Relaxed structures from a DFT study of these cases:
- Mo(CO)6 adsorbed on a full inhibitor layer of methanesulfonic acid (bound by MeSO3H + NH2* → CH3SO3* + NH3; 3.4 per nm²) on amorphous Si3N4 with 4.3 NH2 and 4.3 NH per nm²
- the reaction [CH3O3S]* + Mo(CO)6 → [CH3O3S]Mo(CO)5* + CO at a full inhibitor layer of methanesulfonic acid (bound by MeSO3H + NH2* → CH3SO3* + NH3; 3.4 per nm²) on amorphous Si3N4 with 4.3 NH2 and 4.3 NH per nm²
- the reaction Mo(CO)6 → MoC6O6(NH2)* (in which the surface's Si-N bond parts, with what it took from the surface in brackets) at a full inhibitor layer of methanesulfonic acid (bound by MeSO3H + NH2* → CH3SO3* + NH3; 3.4 per nm²) on amorphous Si3N4 with 4.3 NH2 and 4.3 NH per nm²
- Mo(CO)6 adsorbed on a full inhibitor layer of methanesulfonic acid (bound by MeSO3H + NH2* → CH3SO3* + NH3; 3.4 per nm²), less one molecule per cell, on amorphous Si3N4 with 4.3 NH2 and 4.3 NH per nm²
- the reaction Mo(CO)6 → Mo(CO)5* + CO at a full inhibitor layer of methanesulfonic acid (bound by MeSO3H + NH2* → CH3SO3* + NH3; 3.4 per nm²), less one molecule per cell, on amorphous Si3N4 with 4.3 NH2 and 4.3 NH per nm²
- the reaction [CH3O3S]* + Mo(CO)6 → [CH3O3S]Mo(CO)5* + CO at a full inhibitor layer of methanesulfonic acid (bound by MeSO3H + NH2* → CH3SO3* + NH3; 3.4 per nm²), less one molecule per cell, on amorphous Si3N4 with 4.3 NH2 and 4.3 NH per nm²
- the reaction Mo(CO)6 → MoC6O6(NH2)* (in which the surface's Si-N bond parts, with what it took from the surface in brackets) at a full inhibitor layer of methanesulfonic acid (bound by MeSO3H + NH2* → CH3SO3* + NH3; 3.4 per nm²), less one molecule per cell, on amorphous Si3N4 with 4.3 NH2 and 4.3 NH per nm²

They can include metastable forms and reference structures, such as a clean host or a free molecule. Learned potentials proposed many of the starting structures, and made any amorphous part.

A slab (C9H31MoN43O15S3Si31), relaxed in r2SCAN+rVV10 with the first 39 atoms held:
133
Lattice="10.7284 0 0 0.5929 10.8538 0 0 0 30" pbc="T T F"
H 2.188 4.547 6
H 5.754 2.33 6.18
H 10.494 4.261 6.169
H 3.997 7.335 6.398
H 6.981 8.052 6.417
H 3.483 2.948 6.589
H 6.258 10.457 6.727
H 5.228 4.859 6.786
Si 1.007 4.577 6.898
H 1.956 8.568 7.009
H 10.335 1.802 7.178
N 3.734 6.919 7.282
Si 5.192 1.868 7.478
N 3.711 2.662 7.536
N 8.811 6.255 7.483
H 2.967 10.382 7.474
N 5.474 0.144 7.553
H 8.732 0.884 7.606
H 11.187 8.916 7.608
N 0.959 6.191 7.706
Si 7.428 7.49 7.714
N 8.138 0.096 7.828
Si 4.791 5.75 7.882
Si 2.231 7.385 7.867
N 10.335 8.554 8.019
N 1.193 3.546 8.275
Si 10.277 6.88 8.401
N 3.258 10.443 8.433
Si 10.619 2.415 8.501
N 6.178 6.616 8.522
Si 6.697 0.455 8.707
N 6.376 2.136 8.839
Si 2.889 3.427 8.774
Si 9.291 9.658 8.783
Si 8.696 4.95 8.914
N 7.897 8.588 8.904
N 9.094 3.269 8.985
N 3.942 4.813 9.137
N 2.371 7.853 9.543
Si 2.264 0.796 9.616
N 0.543 1.139 9.555
Si 3.485 9.262 9.637
Si 7.497 3.029 9.846
N 9.802 5.957 9.788
N 7.275 4.742 9.892
N 3.074 2.267 10.004
N 4.98 8.637 10.026
Si 6.638 8.92 10.037
Si 6.419 6.197 10.21
N 7.101 10.532 10.345
N 9.641 10.524 10.309
Si 3.931 5.091 10.827
N 3.428 10.566 10.811
Si 10.522 0.266 10.884
Si 1.961 7.069 11.099
N 7.046 7.583 11.08
N 5.012 6.287 11.232
N 2.302 5.338 11.287
N 7.794 2.471 11.465
Si 10.036 5.755 11.453
Si 8.423 10.344 11.511
Si 3.677 2.444 11.621
N 4.653 3.789 11.603
Si 4.693 7.934 11.635
N 0.964 9.689 11.603
N 11.105 7.062 11.736
N 10.528 4.119 11.827
N 3.028 7.993 12.129
N 4.747 1.262 12.243
N 10.493 1.362 12.254
Si 9.424 2.77 12.295
Si 1.446 4.231 12.324
Si 4.388 10.7 12.265
Si 10.646 8.578 12.424
N 8.966 8.86 12.357
H 5.023 4.069 12.507
N 8.745 6.036 12.545
Si 7.942 7.51 12.491
Si 6.461 1.781 12.583
N 2.227 2.702 12.592
N 5.267 9.261 12.611
Si 2.138 9.352 12.829
N 7.396 0.387 12.887
Si 1.275 1.372 13.178
H 8.472 5.28 13.171
N 2.93 10.827 13.314
H 5.524 9.126 13.579
H 8.056 10.775 13.779
N 6.211 2.806 13.913
N 9.026 3.251 13.891
O 1.335 4.916 13.892
O 7.04 7.615 13.912
N 0.876 8.774 13.865
O 3.742 5.401 14.099
H 6.816 3.563 14.193
H 5.298 2.864 14.334
H 9.776 3.709 14.394
H 8.588 2.579 14.509
H 1.05 8.015 14.516
O 0.866 1.791 14.753
S 2.511 5.376 14.838
H 9.577 6.723 15.013
O 7.076 5.554 15.231
O 5.854 10.664 15.222
S 7.255 6.971 15.34
O 9.543 0.589 15.444
H 2.895 3.169 15.523
O 2.06 6.568 15.499
H 9.144 8.379 15.565
C 8.954 7.313 15.686
H 1.771 10.001 15.78
S 10.754 1.178 15.941
C 2.599 4.086 16.029
O 6.434 7.726 16.237
C 5.612 0.059 16.283
H 1.634 3.956 16.514
C 1.684 10.77 16.545
H 3.357 4.401 16.745
H 9.126 7.01 16.718
H 2.053 0.364 16.783
O 10.659 2.228 16.911
O 7.687 3.126 17.043
H 1.211 10.371 17.441
C 7.15 2.209 17.452
O 9.438 9.667 18.009
C 8.486 10.297 18.04
Mo 6.165 0.547 18.183
C 4.433 1.615 18.381
O 3.451 2.192 18.491
C 5.787 9.718 18.857
O 5.246 8.784 19.223
C 6.685 1.069 20.108
O 6.961 1.362 21.175

A slab (C9H31MoN43O15S3Si31), relaxed in r2SCAN+rVV10 with the first 39 atoms held:
133
Lattice="10.7284 0 0 0.5929 10.8538 0 0 0 30" pbc="T T F"
H 2.188 4.547 6
H 5.754 2.33 6.18
H 10.494 4.261 6.169
H 3.997 7.335 6.398
H 6.981 8.052 6.417
H 3.483 2.948 6.589
H 6.258 10.457 6.727
H 5.228 4.859 6.786
Si 1.007 4.577 6.898
H 1.956 8.568 7.009
H 10.335 1.802 7.178
N 3.734 6.919 7.282
Si 5.192 1.868 7.478
N 3.711 2.662 7.536
N 8.811 6.255 7.483
H 2.967 10.382 7.474
N 5.474 0.144 7.553
H 8.732 0.884 7.606
H 11.187 8.916 7.608
N 0.959 6.191 7.706
Si 7.428 7.49 7.714
N 8.138 0.096 7.828
Si 4.791 5.75 7.882
Si 2.231 7.385 7.867
N 10.335 8.554 8.019
N 1.193 3.546 8.275
Si 10.277 6.88 8.401
N 3.258 10.443 8.433
Si 10.619 2.415 8.501
N 6.178 6.616 8.522
Si 6.697 0.455 8.707
N 6.376 2.136 8.839
Si 2.889 3.427 8.774
Si 9.291 9.658 8.783
Si 8.696 4.95 8.914
N 7.897 8.588 8.904
N 9.094 3.269 8.985
N 3.942 4.813 9.137
N 2.371 7.853 9.543
Si 2.273 0.8 9.615
N 0.551 1.141 9.552
Si 3.487 9.262 9.636
Si 7.493 3.029 9.848
N 9.796 5.96 9.785
N 7.274 4.742 9.893
N 3.083 2.275 10.011
N 4.983 8.633 10.019
Si 6.639 8.925 10.036
Si 6.421 6.199 10.211
N 7.1 10.537 10.348
N 9.64 10.537 10.303
Si 3.929 5.087 10.824
N 3.447 10.571 10.802
Si 10.526 0.264 10.877
Si 1.968 7.064 11.099
N 7.037 7.588 11.082
N 5.012 6.282 11.235
N 2.308 5.331 11.303
Si 10.034 5.757 11.448
N 7.771 2.479 11.476
Si 8.425 10.348 11.512
Si 3.658 2.45 11.641
N 4.647 3.797 11.642
Si 4.706 7.936 11.632
N 0.974 9.685 11.588
N 11.11 7.057 11.721
N 10.515 4.115 11.805
N 3.041 7.985 12.125
N 10.487 1.36 12.243
N 4.738 1.273 12.263
Si 9.425 2.767 12.284
Si 1.428 4.222 12.328
N 8.981 8.865 12.328
Si 4.383 10.7 12.266
Si 10.655 8.574 12.409
N 8.75 6.049 12.544
Si 7.953 7.527 12.485
Si 6.45 1.762 12.593
N 2.203 2.691 12.594
H 4.9 4.159 12.555
N 5.269 9.27 12.609
Si 2.141 9.338 12.825
N 7.352 0.359 12.897
Si 1.267 1.351 13.186
H 8.469 5.303 13.176
N 2.928 10.813 13.294
H 5.564 9.138 13.569
H 7.619 0.009 13.806
N 0.88 8.751 13.845
N 9.034 3.243 13.885
O 1.264 4.903 13.883
O 7.061 7.685 13.897
N 6.242 2.776 14.02
H 6.865 3.582 14.048
H 5.292 3.127 14.105
H 9.785 3.714 14.375
O 3.659 4.778 14.417
H 8.642 2.548 14.511
H 1.058 7.989 14.489
O 0.856 1.68 14.775
S 2.397 5.239 14.938
O 6.935 5.483 14.923
O 9.508 0.4 15.002
H 9.418 6.646 15.182
O 2.263 6.62 15.291
S 7.081 6.874 15.254
S 10.571 0.973 15.774
C 8.719 7.155 15.846
H 1.862 9.946 15.805
H 8.896 8.228 15.876
O 3.374 0.875 16.085
C 4.417 1.357 16.148
H 2.069 3.215 16.086
O 6.13 7.509 16.101
C 1.884 4.262 16.306
Mo 6.194 2.251 16.424
C 7.073 0.411 16.467
H 0.821 4.431 16.472
C 1.347 10.542 16.552
O 8.045 10.208 16.711
O 10.269 1.969 16.755
H 8.764 6.726 16.846
C 7.847 3.402 16.87
C 5.269 4.007 16.884
H 0.595 9.944 17.065
O 8.608 4.177 17.233
H 2.462 4.601 17.161
H 1.445 0.132 17.259
O 4.8 4.946 17.346
C 4.28 9.163 18.085
C 6.007 1.895 18.338
O 5.311 9.568 18.282
O 5.888 1.679 19.463

A slab (C8H31MoN43O14S3Si31), relaxed in r2SCAN+rVV10 with the first 39 atoms held:
131
Lattice="10.7284 0 0 0.5929 10.8538 0 0 0 30" pbc="T T F"
H 2.188 4.547 6
H 5.754 2.33 6.18
H 10.494 4.261 6.169
H 3.997 7.335 6.398
H 6.981 8.052 6.417
H 3.483 2.948 6.589
H 6.258 10.457 6.727
H 5.228 4.859 6.786
Si 1.007 4.577 6.898
H 1.956 8.568 7.009
H 10.335 1.802 7.178
N 3.734 6.919 7.282
Si 5.192 1.868 7.478
N 3.711 2.662 7.536
N 8.811 6.255 7.483
H 2.967 10.382 7.474
N 5.474 0.144 7.553
H 8.732 0.884 7.606
H 11.187 8.916 7.608
N 0.959 6.191 7.706
Si 7.428 7.49 7.714
N 8.138 0.096 7.828
Si 4.791 5.75 7.882
Si 2.231 7.385 7.867
N 10.335 8.554 8.019
N 1.193 3.546 8.275
Si 10.277 6.88 8.401
N 3.258 10.443 8.433
Si 10.619 2.415 8.501
N 6.178 6.616 8.522
Si 6.697 0.455 8.707
N 6.376 2.136 8.839
Si 2.889 3.427 8.774
Si 9.291 9.658 8.783
Si 8.696 4.95 8.914
N 7.897 8.588 8.904
N 9.094 3.269 8.985
N 3.942 4.813 9.137
N 2.371 7.853 9.543
Si 2.272 0.8 9.613
N 0.551 1.142 9.553
Si 3.487 9.262 9.637
Si 7.492 3.029 9.848
N 9.795 5.96 9.786
N 7.274 4.742 9.894
N 3.088 2.272 10.006
N 4.983 8.637 10.025
Si 6.64 8.923 10.038
Si 6.42 6.199 10.212
N 7.102 10.535 10.349
N 9.641 10.537 10.304
Si 3.93 5.09 10.824
N 3.443 10.571 10.801
Si 10.527 0.264 10.879
Si 1.964 7.068 11.1
N 7.041 7.587 11.082
N 5.01 6.286 11.235
N 2.307 5.335 11.3
N 7.769 2.475 11.476
Si 10.029 5.758 11.451
Si 8.428 10.344 11.512
Si 3.666 2.452 11.633
N 4.654 3.8 11.641
Si 4.701 7.94 11.634
N 0.968 9.684 11.591
N 11.107 7.058 11.723
N 10.511 4.116 11.806
N 3.036 7.988 12.127
N 10.492 1.364 12.244
N 4.739 1.27 12.256
Si 9.423 2.766 12.286
Si 1.427 4.227 12.322
N 8.974 8.862 12.336
Si 4.379 10.701 12.265
Si 10.651 8.574 12.415
Si 7.945 7.523 12.493
Si 6.452 1.754 12.592
N 2.21 2.701 12.576
H 4.903 4.158 12.557
N 8.747 6.048 12.55
N 5.265 9.271 12.618
Si 2.135 9.342 12.828
N 7.375 0.366 12.898
Si 1.277 1.367 13.173
H 8.459 5.299 13.175
N 2.921 10.822 13.288
H 5.491 9.127 13.596
N 0.878 8.754 13.849
H 8.14 10.81 13.804
N 9.028 3.229 13.891
O 1.258 4.907 13.876
O 7.048 7.673 13.901
N 6.233 2.73 14.04
H 5.284 3.084 14.126
H 6.857 3.533 14.099
H 9.772 3.711 14.381
O 3.646 4.787 14.427
H 8.657 2.517 14.511
H 1.056 7.993 14.495
O 0.912 1.747 14.766
S 2.382 5.252 14.935
O 6.87 5.457 14.901
O 9.615 0.396 15.019
S 7.005 6.845 15.25
O 2.246 6.636 15.278
H 9.346 6.65 15.253
S 10.653 1.023 15.779
H 1.916 9.987 15.801
C 8.616 7.12 15.912
O 4.527 10.749 15.856
C 4.686 0.75 16.004
H 8.779 8.193 15.995
O 6.021 7.475 16.062
H 2.13 3.26 16.156
C 1.849 4.297 16.314
Mo 6.188 2.065 16.407
H 0.768 4.386 16.402
C 7.308 0.388 16.612
C 1.516 10.66 16.553
O 10.316 2.02 16.749
C 7.734 3.325 16.886
C 5.128 3.757 16.855
H 8.633 6.65 16.893
O 8.411 10.28 16.986
H 1.713 0.305 17.107
O 8.49 4.107 17.244
H 2.341 4.713 17.188
H 0.846 10.13 17.229
O 4.676 4.684 17.355
C 5.924 1.717 18.312
O 5.761 1.513 19.434

A slab (C3H31N43O9S3Si31), relaxed in r2SCAN+rVV10 with the first 39 atoms held:
120
Lattice="10.7284 0 0 0.5929 10.8538 0 0 0 25" pbc="T T F"
H 2.188 4.547 6
H 5.754 2.33 6.18
H 10.494 4.261 6.169
H 3.997 7.335 6.398
H 6.981 8.052 6.418
H 3.483 2.948 6.589
H 6.258 10.457 6.727
H 5.228 4.859 6.786
Si 1.007 4.577 6.898
H 1.956 8.568 7.009
H 10.335 1.802 7.179
N 3.734 6.919 7.282
Si 5.192 1.868 7.478
N 3.711 2.662 7.536
N 8.811 6.255 7.483
H 2.967 10.382 7.474
N 5.474 0.144 7.553
H 8.732 0.884 7.606
H 11.187 8.916 7.608
N 0.959 6.191 7.706
Si 7.428 7.49 7.714
N 8.138 0.096 7.828
Si 4.791 5.75 7.882
Si 2.231 7.385 7.867
N 10.335 8.554 8.019
N 1.193 3.546 8.275
Si 10.277 6.88 8.401
N 3.258 10.443 8.433
Si 10.619 2.415 8.501
N 6.178 6.616 8.522
Si 6.697 0.455 8.707
N 6.376 2.136 8.839
Si 2.889 3.427 8.774
Si 9.291 9.658 8.783
Si 8.696 4.95 8.914
N 7.897 8.588 8.904
N 9.094 3.269 8.985
N 3.942 4.813 9.137
N 2.371 7.853 9.543
Si 2.265 0.798 9.615
N 0.545 1.148 9.562
Si 3.478 9.262 9.642
N 9.793 5.969 9.784
Si 7.493 3.03 9.853
N 7.276 4.748 9.897
N 3.08 2.27 10.004
N 4.981 8.641 9.995
Si 6.627 8.935 10.016
Si 6.41 6.201 10.216
N 7.101 10.537 10.341
N 9.646 10.536 10.294
Si 3.934 5.076 10.828
N 3.409 10.567 10.813
Si 10.519 0.273 10.886
Si 1.999 7.073 11.106
N 6.962 7.631 11.144
N 4.996 6.285 11.209
N 2.321 5.337 11.317
Si 10.051 5.761 11.439
N 7.778 2.469 11.476
Si 8.431 10.326 11.49
Si 3.661 2.438 11.632
N 4.641 3.786 11.642
Si 4.767 7.947 11.633
N 0.965 9.699 11.613
N 0.409 7.052 11.725
N 10.525 4.12 11.795
N 3.074 8.023 12.11
N 4.723 1.241 12.234
N 10.454 1.368 12.259
Si 9.407 2.795 12.286
Si 1.434 4.221 12.32
N 9.002 8.844 12.287
Si 4.341 10.697 12.283
Si 10.669 8.561 12.41
H 5.007 4.075 12.546
N 8.742 6.035 12.507
Si 7.975 7.521 12.5
Si 6.434 1.743 12.57
N 2.193 2.686 12.568
N 5.2 9.269 12.7
Si 2.142 9.342 12.833
N 7.264 0.271 12.874
H 6.131 9.484 13.035
Si 1.244 1.376 13.181
H 8.541 5.293 13.177
N 2.894 10.834 13.325
H 7.756 0.134 13.75
N 6.237 2.722 13.938
N 9.011 3.333 13.867
O 1.268 4.887 13.885
N 0.892 8.724 13.859
O 7.224 7.744 13.986
H 6.71 3.604 14.059
O 5.954 5.667 14.151
H 5.331 2.746 14.386
H 9.781 3.74 14.383
H 8.462 2.753 14.488
H 1.084 7.926 14.453
O 0.801 1.782 14.757
O 3.342 4.181 15.024
S 6.632 6.647 14.956
O 9.454 0.477 15.14
S 2.282 5.145 15.059
O 2.626 6.542 15.056
H 4.777 8.06 15.095
S 10.552 1.113 15.805
O 7.667 6.212 15.843
C 5.463 7.63 15.822
H 1.636 9.976 15.786
H 0.911 3.811 16.444
C 1.233 4.849 16.437
H 0.375 5.518 16.373
H 6.007 8.396 16.372
H 4.931 6.96 16.493
C 1.444 10.741 16.536
O 10.274 2.134 16.772
H 1.766 0.363 16.882
H 1.824 5.075 17.323
H 0.878 10.33 17.371

A slab (C9H31MoN43O15S3Si31), relaxed in r2SCAN+rVV10 with the first 39 atoms held:
133
Lattice="10.7284 0 0 0.5929 10.8538 0 0 0 30" pbc="T T F"
H 2.188 4.547 6
H 5.754 2.33 6.18
H 10.494 4.261 6.169
H 3.997 7.335 6.398
H 6.981 8.052 6.417
H 3.483 2.948 6.589
H 6.258 10.457 6.727
H 5.228 4.859 6.786
Si 1.007 4.577 6.898
H 1.956 8.568 7.009
H 10.335 1.802 7.178
N 3.734 6.919 7.282
Si 5.192 1.868 7.478
N 3.711 2.662 7.536
N 8.811 6.255 7.483
H 2.967 10.382 7.474
N 5.474 0.144 7.553
H 8.732 0.884 7.606
H 11.187 8.916 7.608
N 0.959 6.191 7.706
Si 7.428 7.49 7.714
N 8.138 0.096 7.828
Si 4.791 5.75 7.882
Si 2.231 7.385 7.867
N 10.335 8.554 8.019
N 1.193 3.546 8.275
Si 10.277 6.88 8.401
N 3.258 10.443 8.433
Si 10.619 2.415 8.501
N 6.178 6.616 8.522
Si 6.697 0.455 8.707
N 6.376 2.136 8.839
Si 2.889 3.427 8.774
Si 9.291 9.658 8.783
Si 8.696 4.95 8.914
N 7.897 8.588 8.904
N 9.094 3.269 8.985
N 3.942 4.813 9.137
N 2.371 7.853 9.543
Si 2.26 0.805 9.611
N 0.546 1.15 9.603
Si 3.488 9.26 9.645
N 9.797 5.97 9.794
Si 7.504 3.03 9.852
N 7.271 4.745 9.889
N 3.084 2.275 10.009
N 4.982 8.677 10.029
Si 6.619 8.933 10.02
Si 6.368 6.182 10.192
N 7.123 10.545 10.312
N 9.719 10.532 10.313
Si 3.896 5.087 10.806
N 3.368 10.568 10.813
Si 10.566 0.272 10.989
N 4.921 6.315 11.074
Si 2.016 7.116 11.129
N 6.875 7.603 11.161
N 2.304 5.375 11.331
Si 8.432 10.379 11.447
N 7.835 2.472 11.472
Si 10.055 5.765 11.452
Si 3.689 2.481 11.624
N 4.659 3.829 11.612
N 0.412 7.082 11.735
Si 4.822 7.912 11.721
N 10.543 4.151 11.874
N 0.901 9.707 11.947
N 3.078 8.067 12.134
N 8.887 8.845 12.112
N 4.783 1.295 12.195
Si 4.408 10.748 12.211
N 10.548 1.401 12.334
Si 9.458 2.795 12.338
Si 1.463 4.27 12.375
Si 10.512 8.517 12.393
H 4.992 4.132 12.524
N 8.712 6.042 12.489
Si 7.928 7.521 12.472
Si 6.487 1.795 12.575
N 2.249 2.748 12.597
N 5.256 9.346 12.654
N 7.381 0.359 12.861
Si 2.265 9.387 12.951
H 6.145 9.515 13.101
Si 1.355 1.421 13.245
N 2.435 0.062 13.291
H 8.655 5.439 13.306
O 5.177 6.728 13.561
H 8.054 10.759 13.761
N 6.252 2.803 13.909
N 9.07 3.217 13.95
O 1.357 4.955 13.938
O 7.286 7.761 14.018
O 10.397 8.268 14.043
H 6.897 3.531 14.179
H 5.333 2.955 14.293
H 9.78 3.725 14.463
H 8.647 2.536 14.566
O 3.668 4.455 14.586
S 6.13 6.899 14.641
N 1.645 9.078 14.583
O 1.017 1.688 14.881
S 2.556 5.317 14.904
O 2.777 6.725 14.874
C 11.196 8.672 15.024
H 3.839 1.117 15.208
O 6.647 5.711 15.236
H 2.227 9.465 15.321
H 5.217 8.911 15.392
H 3.549 2.801 15.748
O 7.936 10.116 15.761
C 5.502 7.975 15.87
C 3.447 1.751 16.002
O 9.46 5.571 15.98
S 1.76 1.325 16.247
C 8.729 9.425 16.244
H 4.626 7.482 16.286
C 9.762 6.617 16.354
H 1.418 3.959 16.486
C 1.905 4.925 16.475
O 2.342 10.767 16.5
H 6.274 8.12 16.623
H 1.208 5.712 16.744
H 3.935 1.521 16.949
Mo 10.289 8.448 17.06
O 1.15 2.162 17.228
H 2.752 4.935 17.162
C 1.444 7.968 17.69
O 2.542 7.824 17.99
C 10.616 10.242 18.007
O 10.09 0.327 18.656
C 9.351 7.92 18.773
O 8.8 7.572 19.718

A slab (C9H31MoN43O15S3Si31), relaxed in r2SCAN+rVV10 with the first 39 atoms held:
133
Lattice="10.7284 0 0 0.5929 10.8538 0 0 0 30" pbc="T T F"
H 2.188 4.547 6
H 5.754 2.33 6.18
H 10.494 4.261 6.169
H 3.997 7.335 6.398
H 6.981 8.052 6.418
H 3.483 2.948 6.589
H 6.258 10.457 6.727
H 5.228 4.859 6.786
Si 1.007 4.577 6.898
H 1.956 8.568 7.009
H 10.335 1.802 7.178
N 3.734 6.919 7.282
Si 5.192 1.868 7.478
N 3.711 2.662 7.536
N 8.811 6.255 7.483
H 2.967 10.382 7.474
N 5.474 0.144 7.553
H 8.732 0.884 7.606
H 11.187 8.916 7.608
N 0.959 6.191 7.706
Si 7.428 7.49 7.714
N 8.138 0.096 7.828
Si 4.791 5.75 7.882
Si 2.231 7.385 7.867
N 10.335 8.554 8.019
N 1.193 3.546 8.275
Si 10.277 6.88 8.401
N 3.258 10.443 8.433
Si 10.619 2.415 8.501
N 6.178 6.616 8.522
Si 6.697 0.455 8.707
N 6.376 2.136 8.839
Si 2.889 3.427 8.774
Si 9.291 9.658 8.783
Si 8.696 4.95 8.914
N 7.897 8.588 8.904
N 9.094 3.269 8.985
N 3.942 4.813 9.137
N 2.371 7.853 9.543
Si 2.258 0.793 9.615
N 0.537 1.133 9.557
Si 3.485 9.262 9.639
Si 7.495 3.031 9.843
N 9.803 5.959 9.787
N 7.274 4.744 9.89
N 3.072 2.263 9.999
N 4.98 8.64 10.036
Si 6.638 8.921 10.038
Si 6.421 6.2 10.21
N 7.103 10.532 10.349
N 9.641 10.504 10.313
Si 3.937 5.091 10.827
N 3.419 10.564 10.812
Si 10.515 0.257 10.888
Si 1.966 7.074 11.102
N 7.049 7.586 11.08
N 5.014 6.289 11.236
N 2.309 5.341 11.286
N 7.788 2.476 11.46
Si 10.041 5.759 11.45
Si 8.421 10.321 11.52
Si 3.679 2.438 11.611
N 4.65 3.786 11.6
Si 4.696 7.936 11.646
N 0.959 9.69 11.634
N 0.385 7.059 11.744
N 10.536 4.12 11.811
N 3.029 7.995 12.137
N 4.744 1.255 12.234
N 10.476 1.366 12.246
Si 9.417 2.782 12.281
Si 1.45 4.219 12.295
Si 4.377 10.7 12.267
Si 10.649 8.567 12.445
N 8.972 8.846 12.37
H 5.043 4.037 12.504
N 8.752 6.029 12.541
Si 7.945 7.499 12.493
Si 6.461 1.77 12.567
N 2.224 2.694 12.576
N 5.258 9.266 12.628
N 7.351 0.351 12.883
Si 2.138 9.351 12.856
Si 1.258 1.372 13.168
H 8.483 5.265 13.162
N 2.923 10.836 13.317
H 5.529 9.134 13.595
H 7.644 0.054 13.803
N 6.206 2.813 13.875
N 9.012 3.309 13.854
O 1.365 4.897 13.887
O 7.018 7.582 13.89
N 0.881 8.763 13.892
O 3.752 5.473 14.129
H 6.77 3.602 14.151
H 5.374 2.719 14.433
H 9.754 3.753 14.379
H 8.494 2.705 14.477
H 1.033 8.022 14.566
O 0.834 1.821 14.719
S 2.536 5.251 14.848
O 7.044 5.45 15.096
H 9.488 6.776 15.149
H 2.962 2.998 15.231
O 9.444 0.693 15.347
S 7.138 6.866 15.296
O 2.007 6.34 15.657
C 8.776 7.264 15.815
H 8.901 8.346 15.815
S 10.559 1.423 15.875
C 2.719 3.84 15.876
O 6.199 7.532 16.137
H 1.588 10.303 16.233
H 1.787 3.664 16.411
O 4.14 9.566 16.389
O 10.328 2.64 16.595
H 3.539 4.061 16.557
C 0.826 0.344 16.828
H 8.875 6.872 16.826
C 3.59 8.677 16.86
H 1.762 0.841 17.072
H 0.262 0.112 17.728
Mo 2.611 7.122 17.769
C 0.84 8.105 17.909
C 4.371 6.085 17.952
O 10.574 8.645 18.117
O 5.318 5.487 18.189
C 1.704 5.542 18.696
O 1.228 4.665 19.257
C 3.041 7.895 19.51
O 3.29 8.359 20.535
O 4.933 3.592 23.199
C 4.447 3.517 24.212

A slab (C8H31MoN43O14S3Si31), relaxed in r2SCAN+rVV10 with the first 39 atoms held:
131
Lattice="10.7284 0 0 0.5929 10.8538 0 0 0 30" pbc="T T F"
H 2.188 4.547 6
H 5.754 2.33 6.18
H 10.494 4.261 6.169
H 3.997 7.335 6.398
H 6.981 8.052 6.417
H 3.483 2.948 6.589
H 6.258 10.457 6.727
H 5.228 4.859 6.786
Si 1.007 4.577 6.898
H 1.956 8.568 7.009
H 10.335 1.802 7.178
N 3.734 6.919 7.282
Si 5.192 1.868 7.478
N 3.711 2.662 7.536
N 8.811 6.255 7.483
H 2.967 10.382 7.474
N 5.474 0.144 7.553
H 8.732 0.884 7.606
H 11.187 8.916 7.608
N 0.959 6.191 7.706
Si 7.428 7.49 7.714
N 8.138 0.096 7.828
Si 4.791 5.75 7.882
Si 2.231 7.385 7.867
N 10.335 8.554 8.019
N 1.193 3.546 8.275
Si 10.277 6.88 8.401
N 3.258 10.443 8.433
Si 10.619 2.415 8.501
N 6.178 6.616 8.522
Si 6.697 0.455 8.707
N 6.376 2.136 8.839
Si 2.889 3.427 8.774
Si 9.291 9.658 8.783
Si 8.696 4.95 8.914
N 7.897 8.588 8.904
N 9.094 3.269 8.985
N 3.942 4.813 9.137
N 2.371 7.853 9.543
Si 2.259 0.793 9.615
N 0.537 1.133 9.557
Si 3.485 9.262 9.639
Si 7.495 3.031 9.843
N 9.803 5.959 9.787
N 7.274 4.744 9.89
N 3.072 2.263 9.998
N 4.98 8.64 10.036
Si 6.639 8.921 10.038
Si 6.421 6.2 10.21
N 7.103 10.532 10.349
N 9.641 10.504 10.313
Si 3.937 5.091 10.827
N 3.419 10.564 10.812
Si 10.516 0.257 10.888
Si 1.965 7.074 11.103
N 7.049 7.586 11.08
N 5.014 6.289 11.236
N 2.309 5.341 11.286
N 7.787 2.475 11.459
Si 10.041 5.758 11.45
Si 8.421 10.322 11.52
Si 3.679 2.437 11.611
N 4.65 3.786 11.6
Si 4.696 7.937 11.646
N 0.959 9.69 11.633
N 0.385 7.058 11.744
N 10.536 4.119 11.811
N 3.029 7.995 12.138
N 4.744 1.255 12.234
N 10.476 1.366 12.246
Si 9.417 2.781 12.28
Si 1.449 4.218 12.295
Si 4.377 10.7 12.267
Si 10.649 8.567 12.445
N 8.972 8.846 12.369
H 5.043 4.036 12.504
N 8.752 6.028 12.54
Si 7.945 7.499 12.493
Si 6.462 1.77 12.567
N 2.225 2.694 12.575
N 5.258 9.266 12.629
N 7.353 0.352 12.883
Si 2.138 9.351 12.856
Si 1.258 1.372 13.168
H 8.481 5.264 13.16
N 2.923 10.836 13.317
H 5.525 9.133 13.597
H 7.641 0.052 13.803
N 6.206 2.815 13.874
N 9.012 3.307 13.854
O 1.363 4.894 13.887
O 7.021 7.582 13.892
N 0.881 8.764 13.892
O 3.749 5.475 14.13
H 6.774 3.6 14.153
H 5.375 2.72 14.434
H 9.755 3.752 14.378
H 8.498 2.701 14.478
H 1.032 8.024 14.567
O 0.836 1.822 14.718
S 2.532 5.249 14.849
O 7.043 5.452 15.103
H 9.501 6.749 15.13
H 2.963 2.996 15.232
S 7.153 6.869 15.299
O 9.448 0.694 15.353
O 1.999 6.335 15.658
C 8.801 7.252 15.798
H 8.939 8.332 15.788
S 10.563 1.426 15.877
C 2.719 3.838 15.876
O 6.232 7.544 16.151
H 1.597 10.309 16.238
O 4.142 9.554 16.32
H 1.788 3.662 16.413
O 10.332 2.645 16.595
H 3.54 4.061 16.556
C 0.833 0.351 16.831
H 8.904 6.868 16.812
C 3.599 8.675 16.815
H 1.768 0.85 17.075
H 0.27 0.119 17.732
Mo 2.629 7.133 17.756
C 4.385 6.089 17.928
C 0.856 8.112 17.901
O 10.59 8.648 18.118
O 5.328 5.487 18.169
C 1.736 5.563 18.711
O 1.263 4.689 19.281
C 3.078 7.919 19.487
O 3.344 8.399 20.5
